Relaxed point defects in Zr5Ti7O24 (Pc)

Each is one defect in a periodic cell, named by the atoms that it adds and removes. Nearby atoms may have rearranged, and its site needn't be the most stable one. Unless it was free, the lattice is the bulk crystal's, which may come from another functional.

Cl in place of one O atom (ClO95Ti28Zr20, charge +1), loosely relaxed in r2SCAN:
144
Lattice="-10.7032 0 0.0163 -5.3497 0 -10.0206 0 -14.3918 0" pbc="T T T"
Zr -10.668 -13.241 -9.986
O -12.394 -7.352 -9.849
O -7.037 -7.363 -9.827
O -15.077 -7.05 -9.816
O -9.721 -7.014 -9.816
Cl -14.725 -12.15 -9.36
O -9.487 -11.766 -9.365
O -12.252 -2.458 -9.399
O -6.926 -2.436 -9.41
O -11.348 -9.495 -9.273
O -6.006 -9.567 -9.213
O -14.042 -4.856 -9.218
O -8.685 -4.84 -9.217
O -6.892 -12.083 -9.008
O -14.854 -2.36 -8.953
O -9.55 -2.349 -8.958
O -12.058 -11.935 -8.9
O -5.92 -4.752 -8.752
O -13.914 -9.596 -8.747
O -8.602 -9.521 -8.741
O -11.287 -4.761 -8.733
O -8.562 -0.029 -8.506
O -11.186 -14.259 -8.269
O -13.785 -0.202 -8.306
O -5.874 -14.343 -8.245
Ti -12.707 -8.326 -8.171
Ti -7.359 -8.298 -8.163
Ti -10.05 -6.008 -8.157
Ti -4.692 -6.003 -8.18
Zr -10.318 -10.703 -7.805
Zr -13.013 -3.617 -7.829
Zr -7.646 -3.612 -7.816
Zr -4.992 -10.585 -7.634
Ti -12.793 -13.152 -7.536
Ti -7.514 -13.18 -7.54
Ti -10.124 -1.176 -7.466
Ti -4.73 -1.209 -7.492
O -11.044 -7.338 -7.317
O -5.695 -7.343 -7.328
O -13.719 -7.018 -7.328
O -8.379 -6.999 -7.324
O -8.642 -11.881 -6.879
O -5.979 -2.439 -6.85
O -13.967 -11.852 -6.829
O -11.355 -2.39 -6.818
O -12.09 -9.499 -6.73
O -6.737 -9.51 -6.724
O -4.101 -4.885 -6.719
O -9.449 -4.842 -6.712
O -6.016 -11.952 -6.465
O -14.1 -2.418 -6.455
O -8.715 -2.331 -6.51
O -11.352 -11.951 -6.438
O -12.205 -4.771 -6.25
O -6.858 -4.779 -6.256
O -9.497 -9.57 -6.218
O -4.13 -9.505 -6.191
O -12.418 -14.046 -5.91
O -7.083 -14.043 -5.914
O -9.764 -0.104 -5.884
O -4.436 -0.134 -5.88
Ti -13.415 -6.041 -5.658
Ti -8.107 -6 -5.662
Ti -10.754 -8.348 -5.647
Ti -5.441 -8.261 -5.628
Zr -7.824 -10.765 -5.311
Zr -13.138 -10.727 -5.323
Zr -10.529 -3.657 -5.273
Zr -5.157 -3.654 -5.308
Ti -10.78 -13.16 -5.037
Ti -5.434 -13.169 -5.042
Zr -13.352 -1.156 -4.997
Zr -7.997 -1.131 -4.958
O -12.412 -7.367 -4.801
O -7.058 -7.333 -4.836
O -9.719 -7.046 -4.808
O -4.356 -7.033 -4.821
O -9.565 -11.925 -4.373
O -4.206 -11.939 -4.381
O -12.163 -2.608 -4.326
O -6.816 -2.603 -4.342
O -11.348 -9.546 -4.207
O -6.011 -9.519 -4.243
O -8.715 -4.855 -4.218
O -3.329 -4.878 -4.22
O -12.18 -12.037 -3.981
O -6.789 -12.029 -3.949
O -9.473 -2.379 -3.934
O -4.112 -2.411 -3.937
O -8.592 -9.606 -3.728
O -3.23 -9.632 -3.717
O -11.29 -4.867 -3.728
O -5.926 -4.856 -3.739
O -11.25 -14.352 -3.466
O -5.925 -14.355 -3.474
O -3.26 -0.084 -3.356
O -8.561 -0.076 -3.255
Ti -7.367 -8.336 -3.196
Ti -4.664 -6.039 -3.15
Ti -1.994 -8.371 -3.15
Ti -10.038 -6.078 -3.141
Zr -10.311 -10.777 -2.778
Zr -4.969 -10.75 -2.84
Zr -7.651 -3.681 -2.769
Zr -2.282 -3.698 -2.799
Ti -2.182 -13.151 -2.631
Ti -10.153 -1.215 -2.555
Ti -4.845 -1.235 -2.597
Ti -7.448 -13.176 -2.479
O -11.033 -7.401 -2.29
O -5.695 -7.354 -2.332
O -3 -7.058 -2.293
O -8.365 -7.04 -2.312
O -8.583 -11.86 -1.916
O -11.318 -2.5 -1.875
O -5.998 -2.515 -1.889
O -3.333 -11.96 -1.838
O -6.7 -9.497 -1.771
O -1.373 -9.568 -1.709
O -9.447 -4.889 -1.702
O -4.093 -4.911 -1.692
O -11.42 -12.121 -1.542
O -6.043 -11.981 -1.462
O -3.406 -2.497 -1.447
O -8.709 -2.429 -1.429
O -4.153 -9.59 -1.252
O -9.478 -9.618 -1.207
O -6.846 -4.817 -1.209
O -1.483 -4.811 -1.217
O -1.964 -0.023 -1.066
O -4.506 -0.373 -0.954
O -9.796 -0.339 -0.876
O -7.163 -14.205 -0.828
Ti -5.355 -8.304 -0.678
Ti -10.736 -8.385 -0.621
Ti -8.104 -6.058 -0.633
Ti -2.729 -6.042 -0.631
Zr -7.647 -10.626 -0.37
Zr -2.508 -10.71 -0.274
Zr -10.495 -3.615 -0.329
Zr -5.193 -3.646 -0.337
Zr -0.484 -13.566 -0.104
Ti -2.917 -1.343 -0.039
Ti -8.132 -1.207 0.005

Cl in place of one O atom (ClO95Ti28Zr20, charge +1), relaxed in HSE06:
144
Lattice="-10.7032 0 0.0163 -5.3497 0 -10.0206 0 -14.3918 0" pbc="T T T"
Zr -10.688 -13.238 -10
O -7.05 -7.362 -9.814
O -12.407 -7.349 -9.837
O -15.09 -7.047 -9.806
O -9.732 -7.009 -9.81
Cl -14.734 -12.125 -9.356
O -9.507 -11.764 -9.373
O -12.273 -2.459 -9.406
O -6.948 -2.443 -9.416
O -11.348 -9.489 -9.26
O -6 -9.554 -9.193
O -14.037 -4.867 -9.2
O -8.678 -4.852 -9.2
O -6.912 -12.1 -9.032
O -14.867 -2.339 -8.978
O -9.567 -2.335 -8.985
O -12.071 -11.952 -8.918
O -13.898 -9.59 -8.741
O -8.59 -9.527 -8.732
O -11.271 -4.754 -8.732
O -5.901 -4.748 -8.75
O -8.536 -0.045 -8.497
O -11.168 -14.259 -8.274
O -5.859 -14.34 -8.262
O -13.777 -0.19 -8.319
Ti -12.708 -8.322 -8.156
Ti -7.363 -8.3 -8.151
Ti -4.696 -6 -8.165
Ti -10.052 -6.002 -8.145
Zr -10.316 -10.709 -7.805
Zr -13.008 -3.619 -7.834
Zr -7.639 -3.617 -7.82
Zr -4.992 -10.578 -7.625
Ti -12.783 -13.161 -7.533
Ti -7.51 -13.185 -7.547
Ti -10.125 -1.184 -7.478
Ti -4.735 -1.206 -7.508
O -11.035 -7.337 -7.309
O -5.691 -7.344 -7.314
O -13.712 -7.018 -7.317
O -8.372 -7 -7.313
O -8.624 -11.883 -6.883
O -5.959 -2.445 -6.861
O -13.944 -11.853 -6.835
O -11.334 -2.4 -6.826
O -12.093 -9.495 -6.717
O -6.738 -9.507 -6.708
O -9.461 -4.855 -6.692
O -4.113 -4.898 -6.699
O -11.339 -11.975 -6.457
O -6.005 -11.969 -6.488
O -14.092 -2.407 -6.488
O -8.704 -2.325 -6.544
O -9.518 -9.58 -6.216
O -4.145 -9.511 -6.181
O -12.226 -4.77 -6.247
O -6.878 -4.776 -6.249
O -12.416 -14.057 -5.915
O -7.084 -14.05 -5.924
O -9.773 -0.112 -5.89
O -4.443 -0.136 -5.889
Ti -8.109 -5.997 -5.65
Ti -10.754 -8.351 -5.637
Ti -5.441 -8.259 -5.613
Ti -13.416 -6.041 -5.647
Zr -7.831 -10.765 -5.312
Zr -13.139 -10.727 -5.324
Zr -10.543 -3.664 -5.268
Zr -5.167 -3.653 -5.306
Ti -5.437 -13.172 -5.055
Ti -10.779 -13.168 -5.045
Zr -13.374 -1.162 -5.011
Zr -8.015 -1.138 -4.98
O -12.425 -7.372 -4.794
O -7.068 -7.336 -4.826
O -9.735 -7.046 -4.799
O -4.371 -7.031 -4.81
O -9.586 -11.927 -4.372
O -4.23 -11.941 -4.384
O -6.835 -2.606 -4.351
O -12.183 -2.612 -4.334
O -11.345 -9.54 -4.191
O -6.009 -9.507 -4.222
O -8.711 -4.867 -4.2
O -3.322 -4.888 -4.203
O -12.195 -12.057 -4.006
O -6.805 -12.046 -3.977
O -9.488 -2.366 -3.96
O -4.131 -2.392 -3.96
O -8.576 -9.608 -3.726
O -3.215 -9.638 -3.713
O -11.277 -4.863 -3.72
O -5.909 -4.847 -3.734
O -11.216 -14.347 -3.46
O -5.892 -14.342 -3.468
O -3.23 -0.088 -3.359
O -8.532 -0.083 -3.265
Ti -7.373 -8.334 -3.184
Ti -1.999 -8.375 -3.136
Ti -10.043 -6.08 -3.128
Ti -4.669 -6.034 -3.138
Zr -10.304 -10.775 -2.774
Zr -4.963 -10.745 -2.843
Zr -7.645 -3.679 -2.771
Zr -2.277 -3.696 -2.799
Ti -2.172 -13.149 -2.639
Ti -10.139 -1.213 -2.561
Ti -4.836 -1.225 -2.597
Ti -7.447 -13.171 -2.493
O -11.027 -7.404 -2.281
O -5.687 -7.351 -2.32
O -2.993 -7.057 -2.284
O -8.361 -7.037 -2.303
O -3.308 -11.954 -1.852
O -8.562 -11.858 -1.913
O -11.297 -2.502 -1.883
O -5.979 -2.512 -1.899
O -6.708 -9.482 -1.753
O -1.38 -9.556 -1.689
O -9.452 -4.897 -1.686
O -4.098 -4.917 -1.678
O -11.402 -12.133 -1.569
O -6.037 -11.988 -1.489
O -3.398 -2.482 -1.465
O -8.695 -2.415 -1.452
O -9.494 -9.621 -1.199
O -4.172 -9.592 -1.245
O -6.864 -4.81 -1.204
O -1.5 -4.805 -1.214
O -1.966 -0.018 -1.058
O -4.504 -0.364 -0.957
O -9.794 -0.338 -0.89
O -7.169 -14.202 -0.837
Ti -5.355 -8.302 -0.665
Ti -10.735 -8.386 -0.608
Ti -8.104 -6.058 -0.623
Ti -2.727 -6.04 -0.622
Zr -7.646 -10.619 -0.361
Zr -2.518 -10.71 -0.268
Zr -10.496 -3.615 -0.334
Zr -5.197 -3.645 -0.344
Zr -0.473 -13.555 -0.115
Ti -2.922 -1.347 -0.046
Ti -8.134 -1.203 -0.008

Cl in place of one O atom (ClO95Ti28Zr20, atomic moments summing to 0.9 μB), loosely relaxed in HSE06:
144
Lattice="-10.7032 0 0.0163 -5.3497 0 -10.0206 0 -14.3918 0" pbc="T T T"
Zr -10.691 -13.23 -10.006
Ti -13.486 -1.196 -9.995
O -7.051 -7.359 -9.814
O -12.399 -7.337 -9.846
O -15.089 -7.056 -9.814
O -9.728 -7.007 -9.814
O -9.483 -11.773 -9.377
O -12.273 -2.488 -9.416
O -6.949 -2.449 -9.422
Cl -14.68 -12.175 -9.315
O -11.329 -9.456 -9.259
O -5.992 -9.556 -9.194
O -14.024 -4.891 -9.198
O -8.671 -4.854 -9.198
O -6.895 -12.096 -9.022
O -14.879 -2.412 -8.978
O -9.566 -2.336 -8.985
O -12.014 -11.876 -8.927
O -13.888 -9.573 -8.757
O -5.903 -4.76 -8.762
O -8.584 -9.53 -8.734
O -11.268 -4.76 -8.735
O -8.537 -0.052 -8.485
O -11.173 -14.297 -8.315
O -5.871 -14.348 -8.266
O -13.822 -0.323 -8.33
Ti -12.701 -8.312 -8.162
Ti -7.358 -8.304 -8.155
Ti -4.696 -6.004 -8.176
Ti -10.048 -6.001 -8.149
Zr -10.317 -10.712 -7.818
Zr -13.018 -3.62 -7.844
Zr -7.634 -3.61 -7.818
Zr -4.966 -10.58 -7.598
Ti -7.509 -13.185 -7.549
Ti -12.762 -13.124 -7.539
Ti -10.144 -1.175 -7.486
Ti -4.718 -1.203 -7.54
O -11.034 -7.325 -7.311
O -5.696 -7.339 -7.32
O -13.711 -7.014 -7.323
O -8.371 -7.006 -7.315
O -8.637 -11.887 -6.888
O -5.977 -2.459 -6.872
O -14.012 -11.733 -6.822
O -11.351 -2.407 -6.834
O -12.096 -9.474 -6.718
O -6.742 -9.502 -6.702
O -9.472 -4.864 -6.689
O -4.128 -4.911 -6.698
O -6.029 -11.957 -6.472
O -14.123 -2.441 -6.472
O -8.723 -2.346 -6.536
O -11.35 -11.926 -6.419
O -12.235 -4.77 -6.251
O -6.883 -4.783 -6.254
O -9.52 -9.577 -6.218
O -4.147 -9.452 -6.176
O -12.379 -14.094 -5.877
O -7.08 -14.056 -5.926
O -9.766 -0.107 -5.892
O -4.44 -0.128 -5.906
Ti -13.424 -6.041 -5.65
Ti -8.119 -5.997 -5.653
Ti -10.756 -8.354 -5.641
Ti -5.452 -8.243 -5.614
Zr -7.838 -10.776 -5.317
Zr -13.149 -10.729 -5.339
Zr -10.55 -3.655 -5.281
Zr -5.176 -3.638 -5.328
Ti -10.797 -13.17 -5.054
Ti -5.439 -13.17 -5.054
Zr -13.385 -1.163 -5.03
Zr -8.024 -1.143 -4.994
O -12.43 -7.367 -4.797
O -7.079 -7.329 -4.82
O -9.739 -7.043 -4.803
O -4.379 -7.017 -4.811
O -9.58 -11.924 -4.369
O -4.235 -11.944 -4.372
O -6.84 -2.605 -4.353
O -12.187 -2.608 -4.338
O -11.327 -9.518 -4.179
O -6.003 -9.503 -4.22
O -8.707 -4.869 -4.199
O -3.312 -4.891 -4.198
O -12.191 -12.042 -3.991
O -6.815 -12.049 -3.98
O -9.494 -2.372 -3.964
O -4.136 -2.403 -3.951
O -8.57 -9.61 -3.729
O -3.213 -9.631 -3.71
O -11.275 -4.858 -3.729
O -5.907 -4.841 -3.741
O -5.875 -14.335 -3.465
O -11.187 -14.319 -3.416
O -3.214 -0.096 -3.356
O -8.514 -0.098 -3.263
Ti -7.37 -8.337 -3.186
Ti -1.999 -8.372 -3.14
Ti -10.048 -6.081 -3.136
Ti -4.672 -6.021 -3.144
Zr -10.299 -10.778 -2.787
Zr -4.952 -10.737 -2.844
Zr -7.653 -3.67 -2.77
Zr -2.283 -3.688 -2.804
Ti -2.163 -13.151 -2.639
Ti -10.129 -1.219 -2.556
Ti -4.831 -1.226 -2.594
Ti -7.448 -13.171 -2.49
O -11.029 -7.395 -2.28
O -5.689 -7.345 -2.326
O -2.995 -7.057 -2.282
O -8.365 -7.046 -2.308
O -8.56 -11.858 -1.904
O -3.296 -11.948 -1.852
O -11.309 -2.5 -1.889
O -5.984 -2.507 -1.899
O -6.704 -9.481 -1.75
O -1.387 -9.546 -1.688
O -9.46 -4.91 -1.688
O -4.104 -4.913 -1.676
O -11.398 -12.106 -1.549
O -6.024 -11.988 -1.506
O -3.401 -2.479 -1.464
O -8.715 -2.435 -1.454
O -9.498 -9.624 -1.207
O -4.166 -9.59 -1.244
O -6.867 -4.811 -1.214
O -1.506 -4.805 -1.225
O -4.495 -0.356 -0.959
O -1.959 -0.007 -1.042
O -9.788 -0.351 -0.878
O -7.17 -14.192 -0.828
Ti -5.348 -8.295 -0.675
Ti -10.736 -8.397 -0.61
Ti -8.105 -6.063 -0.631
Ti -2.727 -6.041 -0.625
Zr -7.637 -10.615 -0.354
Zr -10.501 -3.621 -0.352
Zr -2.501 -10.713 -0.268
Zr -5.205 -3.638 -0.342
Zr -0.458 -13.542 -0.116
Ti -2.918 -1.34 -0.039

Ta in place of one Ti atom (O96TaTi27Zr20, charge -1), relaxed in r2SCAN:
144
Lattice="-10.7032 0 0.0163 -5.3497 0 -10.0206 0 -14.3918 0" pbc="T T T"
Zr -16.018 -13.275 -9.95
Zr -10.672 -13.265 -9.967
O -12.399 -7.378 -9.868
O -9.736 -7 -9.853
O -7.049 -7.365 -9.848
O -15.108 -6.996 -9.847
O -12.252 -2.447 -9.372
O -6.899 -2.441 -9.385
O -14.865 -11.771 -9.333
O -9.513 -11.774 -9.347
O -11.407 -9.546 -9.223
O -6.055 -9.545 -9.231
O -14.066 -4.808 -9.2
O -8.709 -4.824 -9.225
O -12.172 -12.021 -8.963
O -6.811 -12.021 -8.962
O -14.864 -2.318 -8.959
O -9.501 -2.333 -8.96
O -13.991 -9.513 -8.723
O -8.636 -9.516 -8.735
O -11.289 -4.752 -8.722
O -5.938 -4.741 -8.73
O -13.945 -0.002 -8.498
O -8.593 -0.018 -8.504
O -11.236 -14.309 -8.274
O -5.885 -14.313 -8.281
Ti -10.049 -6.022 -8.155
Ti -4.698 -6.007 -8.157
Ti -12.703 -8.296 -8.144
Ti -7.357 -8.307 -8.148
Zr -10.322 -10.685 -7.772
Zr -4.97 -10.685 -7.782
Zr -13.003 -3.611 -7.793
Zr -7.658 -3.61 -7.828
Ti -12.841 -13.179 -7.569
Ti -7.477 -13.205 -7.595
Ti -10.109 -1.196 -7.482
Ti -4.759 -1.211 -7.486
O -13.742 -6.955 -7.351
O -11.056 -7.369 -7.334
O -5.702 -7.37 -7.34
O -8.393 -6.972 -7.35
O -13.991 -11.89 -6.876
O -8.648 -11.914 -6.897
O -11.315 -2.427 -6.822
O -5.965 -2.429 -6.817
O -12.112 -9.519 -6.712
O -6.762 -9.515 -6.712
O -9.453 -4.839 -6.703
O -4.099 -4.826 -6.708
O -14.032 -2.305 -6.517
O -8.69 -2.326 -6.514
O -11.371 -11.957 -6.448
O -6.033 -11.946 -6.448
O -9.506 -9.594 -6.206
O -4.148 -9.582 -6.218
O -12.21 -4.767 -6.23
O -6.869 -4.773 -6.241
O -7.083 -14.069 -5.952
O -12.435 -14.066 -5.938
O -9.774 -0.116 -5.881
O -4.425 -0.111 -5.89
Ti -5.4 -8.337 -5.669
Ti -8.132 -6.001 -5.666
Ti -10.786 -8.347 -5.626
Ti -13.446 -6.036 -5.642
Zr -7.828 -10.826 -5.371
Zr -13.16 -10.774 -5.317
Zr -10.535 -3.668 -5.262
Zr -5.186 -3.697 -5.255
Ti -5.454 -13.173 -5.052
Ti -10.804 -13.17 -5.049
Zr -7.992 -1.135 -4.954
Zr -2.652 -1.123 -4.963
O -12.42 -7.389 -4.833
O -7.063 -7.381 -4.834
O -9.713 -7.048 -4.805
O -4.369 -7.035 -4.832
O -9.571 -11.957 -4.372
O -4.209 -11.962 -4.383
O -12.188 -2.608 -4.323
O -6.838 -2.626 -4.32
O -11.367 -9.565 -4.203
O -5.993 -9.548 -4.2
O -8.744 -4.85 -4.205
O -3.379 -4.854 -4.215
O -6.826 -12.06 -3.961
O -4.142 -2.379 -3.957
O -12.165 -12.058 -3.936
O -9.495 -2.37 -3.95
O -8.61 -9.672 -3.736
O -3.238 -9.659 -3.729
O -11.324 -4.861 -3.72
O -5.958 -4.885 -3.716
O -11.258 -14.375 -3.479
O -5.907 -14.386 -3.498
O -8.55 -0.086 -3.268
O -3.203 -0.089 -3.267
Ti -2.012 -8.378 -3.153
Ta -7.367 -8.361 -3.149
Ti -10.068 -6.058 -3.123
Ti -4.648 -6.066 -3.135
Zr -10.352 -10.797 -2.796
Zr -4.937 -10.804 -2.806
Zr -7.644 -3.718 -2.75
Zr -2.295 -3.699 -2.771
Ti -10.157 -1.215 -2.559
Ti -4.815 -1.223 -2.564
Ti -7.43 -13.188 -2.47
Ti -2.07 -13.208 -2.479
O -11.069 -7.417 -2.327
O -5.709 -7.428 -2.333
O -8.396 -7.022 -2.301
O -3.022 -7.03 -2.323
O -11.313 -2.497 -1.861
O -5.959 -2.507 -1.862
O -8.632 -11.959 -1.807
O -3.269 -11.965 -1.822
O -6.771 -9.579 -1.701
O -1.416 -9.567 -1.71
O -9.444 -4.874 -1.689
O -4.085 -4.87 -1.703
O -11.352 -12.087 -1.494
O -5.985 -12.098 -1.53
O -3.34 -2.431 -1.451
O -8.692 -2.434 -1.441
O -9.531 -9.61 -1.246
O -4.177 -9.627 -1.238
O -6.837 -4.811 -1.184
O -1.483 -4.802 -1.205
O -7.1 -14.282 -0.87
O -1.744 -14.283 -0.872
O -9.752 -0.323 -0.934
O -4.406 -0.327 -0.938
Ti -10.778 -8.358 -0.623
Ti -5.393 -8.366 -0.594
Ti -8.122 -6.022 -0.56
Ti -2.749 -6.045 -0.622
Zr -2.501 -10.705 -0.253
Zr -10.513 -3.615 -0.298
Zr -5.156 -3.63 -0.299
Zr -7.877 -10.705 -0.225
Ti -2.783 -1.231 -0.052
Ti -8.128 -1.229 -0.037

Ta in place of one Ti atom (O96TaTi27Zr20, atomic moments summing to 0.9 μB), loosely relaxed in r2SCAN:
144
Lattice="-10.7032 0 0.0163 -5.3497 0 -10.0206 0 -14.3918 0" pbc="T T T"
Zr -16.027 -13.258 -9.983
Zr -10.679 -13.247 -9.994
O -12.393 -7.36 -9.857
O -9.732 -7.01 -9.851
O -7.046 -7.349 -9.837
O -15.102 -7.011 -9.835
O -9.496 -11.784 -9.355
O -12.238 -2.441 -9.383
O -6.884 -2.434 -9.398
O -14.846 -11.788 -9.344
O -11.385 -9.532 -9.229
O -6.036 -9.532 -9.237
O -14.055 -4.822 -9.2
O -8.699 -4.836 -9.225
O -6.795 -12.005 -8.952
O -14.843 -2.332 -8.951
O -9.485 -2.343 -8.955
O -12.153 -12.004 -8.947
O -8.621 -9.526 -8.753
O -13.972 -9.529 -8.746
O -11.284 -4.753 -8.733
O -5.931 -4.739 -8.743
O -13.904 -0.034 -8.475
O -8.553 -0.045 -8.483
O -11.209 -14.291 -8.287
O -5.858 -14.294 -8.294
Ti -12.707 -8.311 -8.157
Ti -7.36 -8.317 -8.16
Ti -10.055 -6.026 -8.168
Ti -4.704 -6.01 -8.166
Zr -10.321 -10.695 -7.787
Zr -4.965 -10.698 -7.802
Zr -13.007 -3.602 -7.811
Zr -7.661 -3.6 -7.848
Ti -12.828 -13.174 -7.564
Ti -7.464 -13.197 -7.589
Ti -10.112 -1.19 -7.497
Ti -4.76 -1.203 -7.501
O -11.054 -7.355 -7.323
O -5.703 -7.355 -7.333
O -13.74 -6.979 -7.346
O -8.391 -6.992 -7.344
O -13.99 -11.894 -6.881
O -8.646 -11.918 -6.904
O -11.342 -2.406 -6.834
O -5.991 -2.406 -6.834
O -12.113 -9.513 -6.716
O -6.764 -9.509 -6.716
O -9.47 -4.864 -6.703
O -4.116 -4.854 -6.709
O -14.079 -2.353 -6.49
O -8.73 -2.365 -6.498
O -11.372 -11.953 -6.443
O -6.03 -11.944 -6.448
O -6.877 -4.76 -6.257
O -9.508 -9.594 -6.22
O -4.147 -9.583 -6.238
O -12.22 -4.759 -6.244
O -12.427 -14.065 -5.932
O -7.075 -14.064 -5.943
O -9.775 -0.122 -5.889
O -4.425 -0.116 -5.897
Ti -5.388 -8.338 -5.683
Ti -13.438 -6.037 -5.656
Ti -8.124 -5.993 -5.683
Ti -10.774 -8.345 -5.638
Zr -7.822 -10.824 -5.384
Zr -13.157 -10.773 -5.329
Zr -5.176 -3.668 -5.285
Zr -10.529 -3.649 -5.287
Ti -5.443 -13.173 -5.053
Ti -10.793 -13.172 -5.048
Zr -13.36 -1.136 -4.971
Zr -8 -1.148 -4.983
O -12.412 -7.373 -4.827
O -7.055 -7.36 -4.841
O -9.707 -7.064 -4.793
O -4.365 -7.051 -4.828
O -9.559 -11.96 -4.382
O -4.197 -11.961 -4.394
O -12.173 -2.595 -4.33
O -6.821 -2.608 -4.328
O -11.359 -9.552 -4.206
O -5.983 -9.533 -4.209
O -8.724 -4.862 -4.209
O -3.36 -4.865 -4.219
O -6.805 -12.042 -3.952
O -12.153 -12.048 -3.935
O -9.478 -2.384 -3.937
O -4.125 -2.391 -3.94
O -8.6 -9.67 -3.75
O -3.234 -9.653 -3.742
O -5.942 -4.869 -3.736
O -11.31 -4.85 -3.737
O -11.225 -14.35 -3.46
O -5.872 -14.351 -3.474
O -8.528 -0.098 -3.281
O -3.183 -0.101 -3.28
Ti -2.018 -8.373 -3.163
Ta -7.372 -8.345 -3.165
Ti -4.65 -6.051 -3.15
Ti -10.07 -6.049 -3.134
Zr -10.353 -10.799 -2.814
Zr -4.945 -10.805 -2.827
Zr -7.642 -3.703 -2.767
Zr -2.292 -3.687 -2.784
Ti -10.145 -1.217 -2.556
Ti -4.805 -1.224 -2.559
Ti -7.434 -13.192 -2.487
Ti -2.077 -13.206 -2.496
O -11.069 -7.394 -2.319
O -5.713 -7.407 -2.343
O -8.402 -7.032 -2.29
O -3.025 -7.042 -2.316
O -11.313 -2.49 -1.868
O -5.961 -2.499 -1.868
O -8.66 -11.977 -1.824
O -3.302 -11.983 -1.836
O -6.784 -9.546 -1.704
O -1.429 -9.541 -1.712
O -9.448 -4.877 -1.694
O -4.088 -4.875 -1.707
O -11.398 -12.041 -1.478
O -6.04 -12.039 -1.5
O -8.694 -2.436 -1.435
O -3.344 -2.434 -1.444
O -9.537 -9.616 -1.26
O -4.185 -9.632 -1.254
O -6.84 -4.807 -1.201
O -1.485 -4.8 -1.218
O -7.101 -14.272 -0.881
O -1.748 -14.275 -0.884
O -9.746 -0.325 -0.926
O -4.4 -0.326 -0.931
Ti -10.766 -8.359 -0.636
Ti -5.389 -8.365 -0.614
Ti -8.111 -6.019 -0.571
Ti -2.741 -6.047 -0.634
Zr -7.86 -10.731 -0.258
Zr -2.494 -10.721 -0.281
Zr -10.506 -3.611 -0.312
Zr -5.152 -3.627 -0.31
Ti -2.774 -1.224 -0.053
Ti -8.116 -1.223 -0.036
